Relaxed structures from a DFT study of these cases:
- (dimethylamino)trimethylsilane adsorbed on amorphous MoO3 with 4.1 OH per nm² (a model of molybdenum's native oxide)
- the reaction O-H* + SiMe3(NMe2) → O-SiMe3* + HNMe2 (SiMe3(NMe2) = (dimethylamino)trimethylsilane) on amorphous MoO3 with 4.1 OH per nm² (a model of molybdenum's native oxide)
- the reaction SiMe3(NMe2) → SiMe3* + NMe2* (SiMe3(NMe2) = (dimethylamino)trimethylsilane) on amorphous MoO3 with 4.1 OH per nm² (a model of molybdenum's native oxide)

They can include metastable forms and reference structures, such as a clean host or a free molecule. Learned potentials proposed many of the starting structures, and made any amorphous part.

A slab (C5H21Mo24NO75Si), relaxed in r2SCAN+rVV10 with the first 43 atoms held:
127
Lattice="13 0 0 -6.5 11.2583 0 0 0 32.5" pbc="T T F"
O -2.15 4.494 6
O -0.95 9.185 7.228
O 8.567 1.091 7.396
Mo -2.117 4.834 7.626
O -1.539 6.527 7.747
O 6.435 5.624 7.984
O 9.152 5.327 8.115
O -0.499 4.086 8.322
O 10.257 3.019 8.43
O 5.812 8.746 8.506
O 2.169 2.164 8.592
O 3.189 4.625 8.637
Mo -1.074 8.255 8.609
O 0.763 7.199 8.722
Mo 8.962 1.84 8.828
O 2.924 8.847 8.979
O 7.749 3.328 9.081
Mo 7.602 5.463 9.164
O -2.623 8.65 9.317
O 4.824 2.537 9.488
Mo 2.947 3.269 9.6
O 0.022 9.267 9.84
O 9.829 0.616 9.915
O -0.38 1.605 9.936
O 7.693 7.056 9.885
Mo 1.635 8.255 9.87
Mo -0.29 3.282 9.985
O -5.095 9.765 10.029
O 7.378 1.193 10.089
Mo 6.277 8.704 10.109
O -2.503 11.09 10.23
Mo 6.331 2.698 10.397
O 1.331 3.843 10.587
O 6.424 4.612 10.554
O -1.199 6.78 10.633
O 5.244 7.024 10.683
O 5.21 9.742 10.908
Mo -3.538 9.984 10.949
O 9.081 5.018 10.977
O -1.529 3.874 11.064
O 2.178 7.141 11.236
O 3.85 4.557 11.278
O 2.118 9.838 11.312
O 3.046 2.054 11.457
Mo 9.024 0.251 11.621
O 9.086 2.45 11.691
Mo 4.911 5.761 11.883
O -2.707 8.593 11.974
O 5.975 2.442 12.057
Mo 9.678 4.036 12.272
Mo -1.506 7.234 12.258
O 7.129 8.283 12.344
O -4.085 10.902 12.349
O 10.33 0.2 12.656
O 0.164 7.724 12.772
O 7.546 0.525 12.853
O -2.147 5.754 12.938
O 0.853 2.032 13.006
Mo 2.752 1.687 13.133
O 6.14 5.138 13.075
O 3.914 6.661 13.082
Mo 1.953 7.036 13.215
O 11.108 3.1 13.498
O 4.559 0.721 13.618
O 8.61 4.371 13.612
O 1.473 5.538 13.812
O 3.326 3.07 13.896
Mo 6.283 1.159 13.995
Mo 7.079 8.378 14.08
Mo -0.519 2.254 14.238
O -1.871 8.039 14.441
O 2.182 8.132 14.514
O 5.646 9.229 14.649
O 6.535 2.837 14.657
O -4.509 9.171 14.733
O 7.221 6.717 14.82
O 2.131 0.75 14.907
O 11.962 0.717 14.891
Mo 6.755 4.744 14.879
H 2.814 9.476 15.015
H -2.248 10.736 14.963
O 6.576 0.202 15.341
O 3.286 10.315 15.3
O 0.072 3.213 15.515
O 5.332 5.007 15.702
H -0.816 4.654 15.848
O -2.482 10.378 15.844
H 8.54 6.842 15.891
O -1.552 5.289 16.015
Mo -2.454 8.365 16.03
O 8.033 4.629 16.21
O -3.584 6.818 16.341
Mo 4.832 10.41 16.253
Mo -4.423 11.026 16.405
O 10.218 2.906 16.565
O 6.85 10.622 16.615
Mo 9.895 4.583 16.767
H 5.088 2.448 17.034
H 10.674 1.426 17.102
O -1.171 8.1 17.058
O 4.763 9.066 17.247
O 10.892 0.499 17.404
H 3.59 6.07 17.387
H 6.57 6.911 17.37
O -3.872 9.264 17.351
H 3.82 3.586 17.515
O 2.409 0.86 17.629
H -4.57 8.712 17.727
H 7.35 2.718 17.915
C 4.684 3.031 17.874
N 5.696 3.915 18.404
O 9.914 4.856 18.427
C 6.686 6.72 18.438
C 3.68 6.059 18.474
H 4.343 2.306 18.626
H 7.694 6.346 18.635
C 6.907 3.228 18.782
H 3.496 7.076 18.826
H 2.89 5.421 18.878
Si 5.367 5.519 19.031
H 6.55 7.666 18.971
H 7.647 3.921 19.181
H 6.713 2.456 19.541
C 5.465 5.46 20.9
H 6.45 5.137 21.243
H 4.723 4.771 21.311
H 5.275 6.449 21.325

A slab (C5H21Mo24NO75Si), relaxed in r2SCAN+rVV10 with the first 43 atoms held:
127
Lattice="13 0 0 -6.5 11.2583 0 0 0 32.5" pbc="T T F"
O -2.15 4.494 6
O -0.95 9.185 7.228
O 8.567 1.091 7.396
Mo -2.117 4.834 7.626
O -1.539 6.527 7.747
O 6.435 5.624 7.984
O 9.152 5.327 8.115
O -0.499 4.086 8.322
O 10.257 3.019 8.43
O 5.812 8.746 8.506
O 2.169 2.164 8.592
O 3.189 4.625 8.637
Mo -1.074 8.255 8.609
O 0.763 7.199 8.722
Mo 8.962 1.84 8.828
O 2.924 8.847 8.979
O 7.749 3.328 9.081
Mo 7.602 5.463 9.164
O -2.623 8.65 9.317
O 4.824 2.537 9.488
Mo 2.947 3.269 9.6
O 0.022 9.267 9.84
O 9.829 0.616 9.915
O -0.38 1.605 9.936
O 7.693 7.056 9.885
Mo 1.635 8.255 9.87
Mo -0.29 3.282 9.985
O -5.095 9.765 10.029
O 7.378 1.193 10.089
Mo 6.277 8.704 10.109
O -2.503 11.09 10.23
Mo 6.331 2.698 10.397
O 1.331 3.843 10.587
O 6.424 4.612 10.554
O -1.199 6.78 10.633
O 5.244 7.024 10.683
O 5.21 9.742 10.908
Mo -3.538 9.984 10.949
O 9.081 5.018 10.977
O -1.529 3.874 11.064
O 2.178 7.141 11.236
O 3.85 4.557 11.278
O 2.118 9.838 11.312
O 3.051 2.046 11.438
Mo 9.046 0.27 11.646
O 9.099 2.419 11.685
Mo 4.908 5.765 11.881
O -2.739 8.568 11.976
O 5.954 2.439 12.05
Mo 9.73 4.031 12.235
Mo -1.518 7.234 12.256
O 7.075 8.305 12.427
O -4.087 10.891 12.352
O 10.337 0.187 12.703
O 0.152 7.756 12.774
O 7.561 0.545 12.864
O 0.856 1.966 13.015
O -2.144 5.753 12.951
Mo 2.798 1.69 13.12
O 6.128 5.143 13.118
O 3.915 6.672 13.068
Mo 1.95 7.148 13.191
O 11.117 3.062 13.506
O 4.508 0.738 13.641
O 8.606 4.336 13.611
O 3.287 3.126 13.854
O 1.524 5.699 13.943
Mo 6.293 1.134 14.021
Mo -0.505 2.217 14.236
Mo 7.098 8.394 14.165
O -1.875 8.041 14.434
O 2.266 8.343 14.383
O 6.663 2.815 14.594
Mo 7.032 4.67 14.721
O -4.471 9.182 14.812
O 5.681 9.244 14.834
O 2.167 0.803 14.949
O 7.259 6.737 14.851
H -2.239 10.778 14.924
O 11.991 0.712 14.973
H 2.905 9.555 15.066
O 6.591 0.244 15.413
O 0.091 3.232 15.477
O 3.353 10.295 15.579
H 2.828 4.12 15.83
H -0.819 4.637 15.8
H 3.534 6.455 15.806
O -2.431 10.411 15.818
O 5.477 4.912 15.888
H 8.582 6.854 15.889
Mo -2.433 8.4 16.023
O -1.48 5.312 16.087
O 8.154 4.592 16.207
O -3.564 6.866 16.389
Mo 4.955 10.434 16.408
Mo -4.319 11.097 16.445
O 10.329 2.949 16.748
O -6.034 10.701 16.714
C 3.154 6.565 16.818
H 2.089 6.8 16.791
C 2.494 4.237 16.859
H 1.465 4.591 16.862
Mo 9.966 4.623 16.86
O -1.134 8.127 17.037
H 10.814 1.483 17.224
H 3.7 7.35 17.334
H 4.745 2.318 17.411
H 2.563 3.291 17.392
O -3.759 9.347 17.417
O 11.05 0.561 17.529
Si 5.157 4.76 17.453
N 3.34 5.267 17.536
O 4.975 9.145 17.496
O 2.57 0.95 17.65
H -4.471 8.819 17.794
H 6.341 2.74 18.025
C 5.282 3.019 18.051
H 5.871 7.006 18.228
H 7.146 5.787 18.37
O 9.924 4.984 18.507
C 6.077 5.97 18.508
C 2.881 5.418 18.943
H 1.821 5.674 18.936
H 4.935 2.876 19.076
H 3.445 6.212 19.426
H 3.022 4.477 19.472
H 5.868 5.845 19.572

A slab (C5H21Mo24NO75Si), relaxed in r2SCAN+rVV10 with the first 43 atoms held:
127
Lattice="13 0 0 -6.5 11.2583 0 0 0 32.5" pbc="T T F"
O -2.15 4.494 6
O -0.95 9.185 7.228
O 8.567 1.091 7.396
Mo -2.117 4.834 7.626
O -1.539 6.527 7.747
O 6.435 5.624 7.984
O 9.152 5.327 8.115
O -0.499 4.086 8.322
O 10.257 3.019 8.43
O 5.812 8.746 8.506
O 2.169 2.164 8.592
O 3.189 4.625 8.637
Mo -1.074 8.255 8.609
O 0.763 7.199 8.722
Mo 8.962 1.84 8.828
O 2.924 8.847 8.979
O 7.749 3.328 9.081
Mo 7.602 5.463 9.164
O -2.623 8.65 9.317
O 4.824 2.537 9.488
Mo 2.947 3.269 9.6
O 0.022 9.267 9.84
O 9.829 0.616 9.915
O -0.38 1.605 9.936
O 7.693 7.056 9.885
Mo 1.635 8.255 9.87
Mo -0.29 3.282 9.985
O -5.095 9.765 10.029
O 7.378 1.193 10.089
Mo 6.277 8.704 10.109
O -2.503 11.09 10.23
Mo 6.331 2.698 10.397
O 1.331 3.843 10.587
O 6.424 4.612 10.554
O -1.199 6.78 10.633
O 5.244 7.024 10.683
O 5.21 9.742 10.908
Mo -3.538 9.984 10.949
O 9.081 5.018 10.977
O -1.529 3.874 11.064
O 2.178 7.141 11.236
O 3.85 4.557 11.278
O 2.118 9.838 11.312
O 3.047 2.041 11.432
Mo 9.043 0.27 11.645
O 9.096 2.421 11.684
Mo 4.909 5.762 11.877
O -2.726 8.578 11.979
O 5.953 2.439 12.05
Mo 9.729 4.031 12.235
Mo -1.513 7.236 12.257
O 7.112 8.296 12.396
O -4.09 10.892 12.351
O 10.338 0.193 12.695
O 0.158 7.746 12.78
O 7.561 0.548 12.869
O 0.855 1.98 13.014
O -2.148 5.76 12.953
Mo 2.796 1.687 13.115
O 6.127 5.14 13.117
O 3.911 6.659 13.069
Mo 1.942 7.085 13.195
O 11.116 3.068 13.508
O 4.508 0.734 13.641
O 8.606 4.336 13.612
O 3.304 3.118 13.842
O 1.487 5.592 13.834
Mo 6.289 1.137 14.023
Mo 7.119 8.394 14.134
Mo -0.509 2.216 14.233
O -1.868 8.052 14.444
O 2.232 8.192 14.479
O 6.651 2.82 14.599
Mo 7.029 4.676 14.719
O 7.267 6.742 14.832
O -4.46 9.183 14.8
O 5.692 9.25 14.767
O 11.974 0.704 14.949
O 2.15 0.804 14.941
H -2.248 10.794 14.939
H 2.872 9.469 15.061
O 6.586 0.251 15.418
O 0.075 3.215 15.493
O 3.33 10.261 15.48
H 2.95 4.563 15.613
H -0.827 4.62 15.827
O -2.446 10.427 15.831
O 5.482 4.94 15.899
H 8.586 6.858 15.887
Mo -2.44 8.414 16.027
O -1.481 5.302 16.113
O 8.152 4.599 16.207
Mo 4.92 10.398 16.337
H 3.615 6.789 16.405
O -3.563 6.873 16.391
Mo -4.348 11.101 16.441
C 2.594 4.31 16.606
H 1.547 4.587 16.705
O -6.061 10.692 16.692
O 10.31 2.946 16.779
H 2.704 3.243 16.787
Mo 9.956 4.622 16.878
O -1.149 8.145 17.052
H 10.776 1.435 17.205
H 2.096 6.734 17.33
H 4.735 2.219 17.426
C 3.168 6.534 17.364
O 4.941 9.084 17.39
O -3.784 9.356 17.415
O 10.993 0.502 17.482
Si 5.212 4.661 17.457
O 2.523 0.967 17.643
N 3.377 5.077 17.622
H 6.436 2.594 17.682
H -4.495 8.823 17.785
C 5.417 2.893 17.948
H 6.004 6.877 18.193
H 3.636 7.118 18.151
O 9.897 4.993 18.522
H 7.168 5.593 18.55
C 6.106 5.852 18.556
H 5.301 2.732 19.021
C 2.862 4.729 18.974
H 1.817 5.035 19.038
H 2.933 3.653 19.116
H 5.776 5.815 19.596
H 3.441 5.252 19.734

A slab (C5H21Mo24NO75Si), relaxed in r2SCAN+rVV10 with the first 43 atoms held:
127
Lattice="13 0 0 -6.5 11.2583 0 0 0 32.5" pbc="T T F"
O -2.15 4.494 6
O -0.95 9.185 7.228
O 8.567 1.091 7.396
Mo -2.117 4.834 7.626
O -1.539 6.527 7.747
O 6.435 5.624 7.984
O 9.152 5.327 8.115
O -0.499 4.086 8.322
O 10.257 3.019 8.43
O 5.812 8.746 8.506
O 2.169 2.164 8.592
O 3.189 4.625 8.637
Mo -1.074 8.255 8.609
O 0.763 7.199 8.722
Mo 8.962 1.84 8.828
O 2.924 8.847 8.979
O 7.749 3.328 9.081
Mo 7.602 5.463 9.164
O -2.623 8.65 9.317
O 4.824 2.537 9.488
Mo 2.947 3.269 9.6
O 0.022 9.267 9.84
O 9.829 0.616 9.915
O -0.38 1.605 9.936
O 7.693 7.056 9.885
Mo 1.635 8.255 9.87
Mo -0.29 3.282 9.985
O -5.095 9.765 10.029
O 7.378 1.193 10.089
Mo 6.277 8.704 10.109
O -2.503 11.09 10.23
Mo 6.331 2.698 10.397
O 1.331 3.843 10.587
O 6.424 4.612 10.554
O -1.199 6.78 10.633
O 5.244 7.024 10.683
O 5.21 9.742 10.908
Mo -3.538 9.984 10.949
O 9.081 5.018 10.977
O -1.529 3.874 11.064
O 2.178 7.141 11.236
O 3.85 4.557 11.278
O 2.118 9.838 11.312
O 3.037 2.04 11.435
Mo 9.019 0.256 11.618
O 9.076 2.444 11.68
Mo 4.933 5.743 11.886
O -2.697 8.602 11.972
O 5.955 2.436 12.052
Mo 9.652 4.034 12.285
Mo -1.505 7.231 12.259
O 7.155 8.32 12.33
O -4.087 10.907 12.352
O 10.319 0.205 12.66
O 7.531 0.543 12.848
O 0.171 7.686 12.781
O -2.168 5.765 12.946
O 0.833 2.032 12.982
Mo 2.722 1.68 13.106
O 6.131 5.096 13.093
O 3.926 6.653 13.071
Mo 1.967 7.004 13.21
O 11.099 3.097 13.5
O 4.552 0.716 13.604
O 8.581 4.34 13.614
O 1.498 5.495 13.789
O 3.311 3.065 13.861
Mo 6.257 1.213 13.957
Mo 7.124 8.387 14.068
Mo -0.533 2.241 14.227
O -1.84 8.091 14.426
O 2.186 8.085 14.526
O 6.402 2.918 14.61
O 7.329 6.723 14.748
O -4.482 9.205 14.737
O 5.672 9.19 14.674
O 11.957 0.693 14.865
O 2.119 0.776 14.906
Mo 6.594 4.789 15.002
H 2.819 9.409 15.001
H -2.249 10.792 14.954
O 6.583 0.305 15.335
O 3.293 10.254 15.283
O 5.173 5.559 15.446
O 0.065 3.187 15.512
H -0.8 4.651 15.833
H 8.62 6.858 15.777
O -2.468 10.436 15.841
O -1.518 5.304 16.002
Mo -2.422 8.421 16.014
H 3.895 3.559 16.213
O 8.035 4.761 16.169
Mo 4.833 10.383 16.232
H 4.827 2.044 16.342
O -3.543 6.874 16.307
Mo -4.427 11.048 16.402
O 10.163 2.943 16.472
O 6.854 10.628 16.613
Mo 9.891 4.625 16.699
C 4.572 2.981 16.838
H 7.242 2.223 16.881
H 10.655 1.419 17.028
O -1.141 8.156 17.046
N 5.799 3.747 17.133
H 3.543 6.248 17.091
O 10.872 0.503 17.349
H 6.606 7.003 17.333
O 4.775 9.071 17.271
O -3.841 9.304 17.357
O 2.396 0.884 17.632
C 6.814 2.828 17.681
H -4.534 8.739 17.718
H 4.054 2.711 17.763
C 3.659 5.731 18.041
H 2.902 4.947 18.106
H 7.609 3.376 18.181
Si 5.377 5.09 18.334
C 6.632 6.467 18.284
H 6.353 2.152 18.407
O 9.884 4.857 18.368
H 7.647 6.125 18.492
H 3.447 6.453 18.835
H 6.342 7.178 19.064
C 5.434 4.278 20.016
H 4.788 3.4 20.076
H 6.441 3.985 20.316
H 5.067 4.998 20.752

A slab (C5H21Mo24NO75Si), relaxed in r2SCAN+rVV10 with the first 43 atoms held:
127
Lattice="13 0 0 -6.5 11.2583 0 0 0 32.5" pbc="T T F"
O -2.15 4.494 6
O -0.95 9.185 7.228
O 8.567 1.091 7.396
Mo -2.117 4.834 7.626
O -1.539 6.527 7.747
O 6.435 5.624 7.984
O 9.152 5.327 8.115
O -0.499 4.086 8.322
O 10.257 3.019 8.43
O 5.812 8.746 8.506
O 2.169 2.164 8.592
O 3.189 4.625 8.637
Mo -1.074 8.255 8.609
O 0.763 7.199 8.722
Mo 8.962 1.84 8.828
O 2.924 8.847 8.979
O 7.749 3.328 9.081
Mo 7.602 5.463 9.164
O -2.623 8.65 9.317
O 4.824 2.537 9.488
Mo 2.947 3.269 9.6
O 0.022 9.267 9.84
O 9.829 0.616 9.915
O -0.38 1.605 9.936
O 7.693 7.056 9.885
Mo 1.635 8.255 9.87
Mo -0.29 3.282 9.985
O -5.095 9.765 10.029
O 7.378 1.193 10.089
Mo 6.277 8.704 10.109
O -2.503 11.09 10.23
Mo 6.331 2.698 10.397
O 1.331 3.843 10.587
O 6.424 4.612 10.554
O -1.199 6.78 10.633
O 5.244 7.024 10.683
O 5.21 9.742 10.908
Mo -3.538 9.984 10.949
O 9.081 5.018 10.977
O -1.529 3.874 11.064
O 2.178 7.141 11.236
O 3.85 4.557 11.278
O 2.118 9.838 11.312
O 3.012 2.055 11.429
Mo 9.051 0.272 11.65
O 9.112 2.405 11.699
Mo 4.899 5.773 11.889
O -2.735 8.569 11.995
O 5.98 2.452 12.056
Mo 9.733 4.034 12.236
Mo -1.519 7.229 12.258
O -4.108 10.889 12.341
O 7.079 8.308 12.449
O 10.332 0.17 12.716
O 0.146 7.782 12.755
O 7.559 0.529 12.897
O -2.14 5.736 12.941
Mo 2.786 1.689 13.111
O 0.842 1.908 13.081
O 6.145 5.165 13.092
O 3.914 6.691 13.071
Mo 1.963 7.236 13.188
O 4.528 0.789 13.454
O 11.122 3.066 13.534
O 8.591 4.321 13.603
O 3.246 3.132 13.853
Mo 6.239 1.135 13.969
O 1.546 5.855 14.066
Mo 7.145 8.389 14.184
O 2.301 8.54 14.245
Mo -0.517 2.213 14.287
O -1.836 7.903 14.489
O 6.619 2.79 14.583
Mo 7.026 4.657 14.719
O -4.413 9.189 14.797
O 7.292 6.723 14.873
O 5.738 9.222 14.893
O 11.979 0.709 15.023
O 2.351 0.767 14.99
H 2.975 9.6 15.119
O 6.373 0.198 15.402
O 0.122 3.215 15.522
O 5.399 4.907 15.77
O 3.437 10.219 15.762
H -1.43 10.71 15.781
H -0.787 4.555 15.931
H 8.604 6.756 15.892
H 3.917 7.595 16.01
O -2.281 10.222 15.999
H 2.963 3.685 16.068
H 2.632 6.41 16.137
Mo -2.358 8.24 16.096
O 8.102 4.525 16.21
O -1.48 5.21 16.195
O -3.549 6.724 16.405
Mo -4.181 10.978 16.421
Mo 5.072 10.426 16.506
O 10.271 2.849 16.685
C 3.469 6.854 16.674
O -5.926 10.706 16.671
H 5.052 2.704 16.921
Mo 9.93 4.521 16.877
C 2.688 3.819 17.114
Si 4.784 5.635 17.059
O -1.056 7.918 17.089
H 1.958 4.619 17.201
H 10.869 1.446 17.262
O -3.801 9.145 17.387
H 2.28 2.894 17.512
H 3.101 7.392 17.549
O 11.181 0.569 17.621
H -4.568 8.619 17.639
O 5.177 9.172 17.626
O 2.744 0.734 17.701
H 6.691 6.94 17.699
C 4.841 3.013 17.942
N 3.911 4.182 17.905
C 6.086 6.211 18.245
H 5.769 3.308 18.431
H 4.364 2.2 18.483
O 9.86 4.797 18.539
H 6.759 5.422 18.581
H 5.669 6.735 19.106
C 3.504 4.528 19.292
H 2.884 5.423 19.273
H 2.931 3.698 19.706
H 4.39 4.702 19.898

A slab (C5H21Mo24NO75Si), relaxed in r2SCAN+rVV10 with the first 43 atoms held:
127
Lattice="13 0 0 -6.5 11.2583 0 0 0 32.5" pbc="T T F"
O -2.15 4.494 6
O -0.95 9.185 7.228
O 8.567 1.091 7.396
Mo -2.117 4.834 7.626
O -1.539 6.527 7.747
O 6.435 5.624 7.984
O 9.152 5.327 8.115
O -0.499 4.086 8.322
O 10.257 3.019 8.43
O 5.812 8.746 8.506
O 2.169 2.164 8.592
O 3.189 4.625 8.637
Mo -1.074 8.255 8.609
O 0.763 7.199 8.722
Mo 8.962 1.84 8.828
O 2.924 8.847 8.979
O 7.749 3.328 9.081
Mo 7.602 5.463 9.164
O -2.623 8.65 9.317
O 4.824 2.537 9.488
Mo 2.947 3.269 9.6
O 0.022 9.267 9.84
O 9.829 0.616 9.915
O -0.38 1.605 9.936
O 7.693 7.056 9.885
Mo 1.635 8.255 9.87
Mo -0.29 3.282 9.985
O -5.095 9.765 10.029
O 7.378 1.193 10.089
Mo 6.277 8.704 10.109
O -2.503 11.09 10.23
Mo 6.331 2.698 10.397
O 1.331 3.843 10.587
O 6.424 4.612 10.554
O -1.199 6.78 10.633
O 5.244 7.024 10.683
O 5.21 9.742 10.908
Mo -3.538 9.984 10.949
O 9.081 5.018 10.977
O -1.529 3.874 11.064
O 2.178 7.141 11.236
O 3.85 4.557 11.278
O 2.118 9.838 11.312
O 3.047 2.056 11.459
Mo 9.026 0.251 11.623
O 9.092 2.45 11.69
Mo 4.908 5.763 11.885
O -2.707 8.593 11.977
O 5.975 2.438 12.056
Mo 9.68 4.036 12.271
Mo -1.506 7.233 12.258
O -4.084 10.901 12.35
O 7.14 8.287 12.35
O 10.334 0.199 12.656
O 0.161 7.727 12.771
O 7.555 0.528 12.857
O -2.145 5.751 12.939
O 0.851 2.02 13.011
Mo 2.758 1.688 13.134
O 6.138 5.147 13.068
O 3.909 6.665 13.086
Mo 1.954 7.043 13.215
O 11.107 3.095 13.505
O 4.552 0.731 13.624
O 8.605 4.371 13.607
O 1.471 5.549 13.819
O 3.312 3.079 13.9
Mo 6.286 1.159 13.998
Mo 7.084 8.381 14.085
Mo -0.518 2.249 14.241
O -1.875 8.034 14.448
O 2.18 8.146 14.511
O 5.648 9.229 14.648
O 6.543 2.821 14.662
O -4.508 9.177 14.745
O 7.228 6.723 14.834
O 11.962 0.715 14.905
O 2.128 0.752 14.915
Mo 6.765 4.754 14.873
H 2.811 9.479 15.01
H -2.244 10.74 14.968
O 6.568 0.19 15.341
O 3.286 10.315 15.306
O 0.077 3.213 15.513
O 5.344 4.985 15.715
O -2.481 10.381 15.848
H -0.829 4.648 15.858
H 8.551 6.84 15.898
O -1.56 5.281 16.041
Mo -2.45 8.365 16.038
O 8.063 4.604 16.215
Mo 4.833 10.405 16.254
O -3.583 6.829 16.369
Mo -4.422 11.026 16.407
O 10.243 2.889 16.627
O 6.854 10.614 16.623
Mo 9.89 4.565 16.798
H 5.063 2.423 17
H 10.689 1.42 17.126
O -1.163 8.107 17.064
O 4.767 9.053 17.242
H 3.54 6.027 17.306
O 10.9 0.484 17.417
H 6.528 6.864 17.356
O -3.861 9.273 17.367
H 3.77 3.549 17.46
O 2.41 0.86 17.636
H -4.564 8.717 17.726
C 4.626 2.992 17.83
H 7.287 2.726 17.873
N 5.617 3.867 18.407
C 3.6 6.024 18.395
C 6.625 6.668 18.425
O 9.871 4.863 18.458
H 4.277 2.257 18.566
H 7.623 6.279 18.636
H 3.401 7.043 18.733
C 6.847 3.206 18.758
H 2.804 5.384 18.784
Si 5.274 5.507 18.998
H 6.494 7.616 18.956
H 7.573 3.907 19.167
H 6.667 2.412 19.496
C 5.333 5.409 20.865
H 6.314 5.085 21.221
H 4.585 4.714 21.25
H 5.133 6.393 21.294

A slab (C3H14Mo24O75Si), relaxed in r2SCAN+rVV10 with the first 43 atoms held:
117
Lattice="13 0 0 -6.5 11.2583 0 0 0 32.5" pbc="T T F"
O -2.151 4.494 6
O -0.95 9.185 7.229
O 8.567 1.091 7.396
Mo -2.117 4.834 7.626
O -1.539 6.527 7.747
O 6.435 5.624 7.984
O 9.152 5.327 8.115
O -0.499 4.087 8.322
O 10.257 3.019 8.43
O 5.813 8.746 8.506
O 2.169 2.164 8.592
O 3.189 4.625 8.637
Mo -1.074 8.255 8.609
O 0.763 7.199 8.722
Mo 8.963 1.84 8.828
O 2.924 8.847 8.979
O 7.749 3.328 9.081
Mo 7.602 5.463 9.164
O -2.623 8.65 9.317
O 4.824 2.537 9.488
Mo 2.947 3.269 9.6
O 0.022 9.267 9.84
O 9.829 0.616 9.915
O -0.38 1.605 9.937
O 7.693 7.056 9.885
Mo 1.635 8.255 9.87
Mo -0.291 3.282 9.985
O -5.095 9.765 10.029
O 7.378 1.193 10.089
Mo 6.277 8.704 10.109
O -2.503 11.09 10.23
Mo 6.331 2.698 10.397
O 1.331 3.843 10.587
O 6.424 4.612 10.554
O -1.199 6.78 10.633
O 5.244 7.024 10.683
O 5.21 9.742 10.908
Mo -3.538 9.984 10.949
O 9.081 5.018 10.977
O -1.529 3.874 11.064
O 2.178 7.141 11.236
O 3.85 4.557 11.278
O 2.118 9.838 11.312
O 3.04 2.051 11.451
Mo 9.025 0.251 11.62
O 9.074 2.451 11.707
Mo 4.91 5.76 11.886
O -2.716 8.59 11.972
O 5.973 2.443 12.055
Mo 9.672 4.04 12.28
Mo -1.508 7.237 12.258
O -4.091 10.899 12.347
O 7.102 8.254 12.372
O 10.329 0.2 12.656
O 7.537 0.505 12.846
O 0.162 7.737 12.771
O -2.143 5.757 12.938
O 0.852 2.055 13
Mo 2.745 1.686 13.13
O 6.116 5.112 13.103
O 3.918 6.668 13.072
Mo 1.949 7.062 13.214
O 11.107 3.124 13.493
O 4.569 0.713 13.584
O 8.613 4.399 13.619
O 1.482 5.572 13.839
O 3.339 3.062 13.89
Mo 6.282 1.157 13.979
Mo 7.042 8.366 14.106
Mo -0.516 2.283 14.234
O -1.881 8.034 14.43
O 2.201 8.176 14.49
O 6.571 2.843 14.623
O 5.631 9.259 14.649
O -4.527 9.124 14.765
O 2.137 0.727 14.873
O 11.959 0.749 14.881
Mo 6.73 4.732 14.909
O 7.115 6.708 14.862
H -2.273 10.717 14.863
H 2.828 9.532 15.02
O 6.57 0.223 15.34
O 3.292 10.37 15.31
O 0.076 3.239 15.512
O 5.317 4.903 15.768
O -2.481 10.376 15.758
H -0.784 4.682 15.871
O -1.524 5.312 16.039
H 8.492 6.867 16.018
Mo -2.475 8.38 16.013
O 8.008 4.626 16.212
O -3.581 6.794 16.324
Mo 4.839 10.457 16.267
Mo -4.405 11.01 16.386
O 10.2 2.923 16.472
O -6.152 10.66 16.592
Mo 9.907 4.594 16.737
O -1.19 8.128 17.041
H 10.671 1.464 17.09
O 4.756 9.116 17.261
O 10.907 0.552 17.416
O -3.86 9.283 17.353
O 2.452 0.86 17.585
H 6.653 7.629 17.66
O 9.927 4.797 18.405
H 7.717 6.407 18.394
C 7.273 7.394 18.528
Si -4.441 8.699 18.861
H -2.541 7.149 19.265
H -6.051 10.556 19.271
H 6.591 7.335 19.38
C -2.973 8.018 19.763
C -5.179 10.136 19.775
H -2.192 8.77 19.883
H -4.458 10.939 19.933
H -3.286 7.697 20.76
H -5.506 9.78 20.756
